Relaxed structures: Ta5Te2

Sheets with different numbers of (001) layers were taken from layered Ta5Te2, stacked as in the bulk. Each sheet stands free in vacuum, and its atoms and in-plane lattice relaxed.

Ta5Te2 (I4/mmm), relaxed in rVV10:
{"group": "I4/mmm", "cell": {"a": 3.468, "c": 25.547}, "sites": [["Ta", "2a", 0, 0, 0], ["Ta", "4e", 0, 0, 0.1222], ["Ta", "4e", 0, 0, 0.4378], ["Te", "4e", 0, 0, 0.3147]]}

Ta5Te2 (I4/mmm), relaxed in r2SCAN+D3(BJ)-ATM:
{"group": "I4/mmm", "cell": {"a": 3.438, "c": 25.072}, "sites": [["Ta", "2a", 0, 0, 0], ["Ta", "4e", 0, 0, 0.1231], ["Ta", "4e", 0, 0, 0.4377], ["Te", "4e", 0, 0, 0.3156]]}

A sheet of Ta5Te2 (I4/mmm), 1 layer, relaxed in r2SCAN+D3(BJ):
7
Lattice="3.442 0 0 0 3.442 0 0 0 22.4715" pbc="T T F"
Te 1.721 1.721 6.63
Ta 0 0 8.167
Ta 1.721 1.721 9.678
Ta 0 0 11.236
Ta 1.721 1.721 12.793
Ta 0 0 14.304
Te 1.721 1.721 15.841

A sheet of Ta5Te2 (I4/mmm), 1 layer, relaxed in rVV10:
7
Lattice="3.4804 0 0 0 3.4804 0 0 0 22.4715" pbc="T T F"
Te 1.74 1.74 6.536
Ta 0 0 8.134
Ta 1.74 1.74 9.658
Ta 0 0 11.236
Ta 1.74 1.74 12.813
Ta 0 0 14.337
Te 1.74 1.74 15.936

A sheet of Ta5Te2 (I4/mmm), 1 layer, relaxed in r2SCAN+D3(BJ)-ATM:
7
Lattice="3.4464 0 0 0 3.4464 0 0 0 22.4715" pbc="T T F"
Te 1.723 1.723 6.633
Ta 0 0 8.166
Ta 1.723 1.723 9.678
Ta 0 0 11.236
Ta 1.723 1.723 12.794
Ta 0 0 14.306
Te 1.723 1.723 15.839

A sheet of Ta5Te2 (I4/mmm), 2 layers, relaxed in r2SCAN+D3(BJ):
14
Lattice="3.4373 0 0 0 3.4373 0 0 0 35.2389" pbc="T T F"
Te 1.719 1.719 6.785
Ta 0 0 8.321
Ta 1.719 1.719 9.835
Ta 0 0 11.394
Ta 1.719 1.719 12.952
Ta 0 0 14.463
Te 1.719 1.719 16.01
Te 0 0 19.229
Ta 1.719 1.719 20.776
Ta 0 0 22.287
Ta 1.719 1.719 23.845
Ta 0 0 25.404
Ta 1.719 1.719 26.918
Te 0 0 28.454

A sheet of Ta5Te2 (I4/mmm), 2 layers, relaxed in rVV10:
14
Lattice="3.4776 0 0 0 3.4776 0 0 0 35.2389" pbc="T T F"
Te 1.739 1.739 6.553
Ta 0 0 8.156
Ta 1.739 1.739 9.68
Ta 0 0 11.259
Ta 1.739 1.739 12.837
Ta 0 0 14.364
Te 1.739 1.739 15.971
Te 0 0 19.268
Ta 1.739 1.739 20.875
Ta 0 0 22.402
Ta 1.739 1.739 23.98
Ta 0 0 25.559
Ta 1.739 1.739 27.083
Te 0 0 28.686

A sheet of Ta5Te2 (I4/mmm), 2 layers, relaxed in r2SCAN+D3(BJ)-ATM:
14
Lattice="3.4425 0 0 0 3.4425 0 0 0 35.2389" pbc="T T F"
Te 1.721 1.721 6.74
Ta 0 0 8.273
Ta 1.721 1.721 9.787
Ta 0 0 11.347
Ta 1.721 1.721 12.906
Ta 0 0 14.418
Te 1.721 1.721 15.967
Te 0 0 19.272
Ta 1.721 1.721 20.821
Ta 0 0 22.333
Ta 1.721 1.721 23.892
Ta 0 0 25.451
Ta 1.721 1.721 26.966
Te 0 0 28.499
